Relaxed surfaces of Hf2N3Ti3Sn4 (R3m)

Miller indices refer to the conventional cell with roughly a = 3.2 Å, c = 66.4 Å. A slab's termination, or an adsorbate's site, needn't be the most stable one. Unless it was free, the lattice is the bulk crystal's, which may come from another functional.

A (0001) slab (2 Hf, 3 N, 4 Sn and 3 Ti atoms), relaxed in r2SCAN with the first 6 atoms held:
12
Lattice="3.1859 0 0 -1.5929 2.759 0 0 0 34.222" pbc="T T F"
Hf 0 0 12.171
N 1.593 0.92 13.458
Ti 0 1.839 14.614
Sn 0 0 16.832
Sn 0 0 19.727
Ti 0 1.839 21.958
Sn 0 0 7.312
Ti 1.593 0.92 9.77
N 0 1.839 10.861
N 1.593 0.92 23.072
Hf 0 0 24.316
Sn 0 1.839 26.885
